Relaxed structures from a DFT study of the aqueous cleavage of the Si-O bond of Si(OH)3-OSiF3 (a cluster model of SiO2) by HF with H3O⁺; 3 further explicit waters, its parts already together

They can include metastable forms and fragments. Learned potentials proposed many of the starting structures.

The reactants' complex (4 F, 13 H, 8 O and 2 Si atoms, charge +1, singlet), relaxed in B3LYP-D4 in a continuum of water:
27
pbc="F F F"
O 3.034 -1.318 -1.64
Si 1.899 -0.968 -0.54
O 2.347 -1.422 0.944
O 0.431 -1.627 -0.857
O 1.749 0.669 -0.637
Si 1.265 2.07 -0.099
F 0.494 2.882 -1.219
F 0.285 1.937 1.14
F 2.478 2.972 0.369
F -0.804 -0.764 -2.997
O -1.932 1.204 -2.241
O -1.354 -1.34 1.049
O 0.436 -1.029 2.904
O -2.503 0.891 0.426
H 3.284 -2.239 -1.81
H 1.724 -1.312 1.702
H -0.028 -1.374 -1.701
H -1.287 0.102 -2.671
H -1.362 1.986 -2.327
H -2.144 1.627 0.952
H -2.139 1.124 -1.275
H -0.758 -1.202 1.861
H -0.719 -1.518 0.28
H 0.477 -0.141 3.299
H 0.416 -1.648 3.653
H -3.461 0.897 0.592
H -1.826 -0.458 0.843

The products' complex (4 F, 13 H, 8 O and 2 Si atoms, charge +1, singlet), relaxed in B3LYP-D4 in a continuum of water:
27
pbc="F F F"
O -2.062 -0.381 0.687
Si -1.697 0.802 1.767
O -0.201 0.549 2.296
O -1.894 2.304 1.194
O 0.17 2.08 -0.647
Si 1.675 1.874 -0.192
F 2.725 2.449 -1.239
F 1.95 2.642 1.167
F 2.093 0.356 0.022
F -2.758 0.708 2.967
O 1.16 -1.792 2.016
O -0.923 0.753 -2.502
O -0.34 -2.21 -0.058
O 0.68 -1.496 -2.318
H -2.922 -0.395 0.236
H 0.262 -0.324 2.258
H -1.256 2.536 0.487
H 1.617 -1.244 -2.271
H -1.052 -1.528 0.153
H 1.106 -2.466 2.713
H 2.109 -1.634 1.872
H -0.27 1.561 -1.429
H -0.382 -0.068 -2.573
H 0.104 -1.944 -0.939
H 0.334 -2.13 0.698
H -0.857 1.187 -3.367
H 0.63 -2.189 -2.998

An intermediate (4 F, 13 H, 8 O and 2 Si atoms, charge +1, singlet), relaxed in B3LYP-D4 in a continuum of water:
27
pbc="F F F"
O -1.56 -0.59 1.303
Si -1.29 1.073 1.173
O -0.515 1.932 2.373
O -1.768 1.838 -0.27
O 0.241 0.715 0.414
Si 1.769 1.024 0.492
F 2.555 0.288 -0.685
F 2.14 2.566 0.336
F 2.483 0.552 1.834
F -2.832 1.395 1.85
O 1.956 -2.639 1.052
O -0.783 1.373 -2.488
O -0.292 -2.253 -0.13
O 0.362 -0.968 -2.371
H -2.423 -0.855 1.655
H -1.103 2.323 3.035
H -2.68 2.165 -0.298
H 1.327 -0.845 -2.327
H -0.826 -1.588 0.456
H 1.94 -2.314 1.967
H 2.195 -3.578 1.122
H -0.105 2.041 -2.694
H -1.196 1.591 -1.522
H -0.073 -1.788 -0.993
H 0.597 -2.433 0.35
H -0.325 0.466 -2.458
H 0.204 -1.491 -3.175
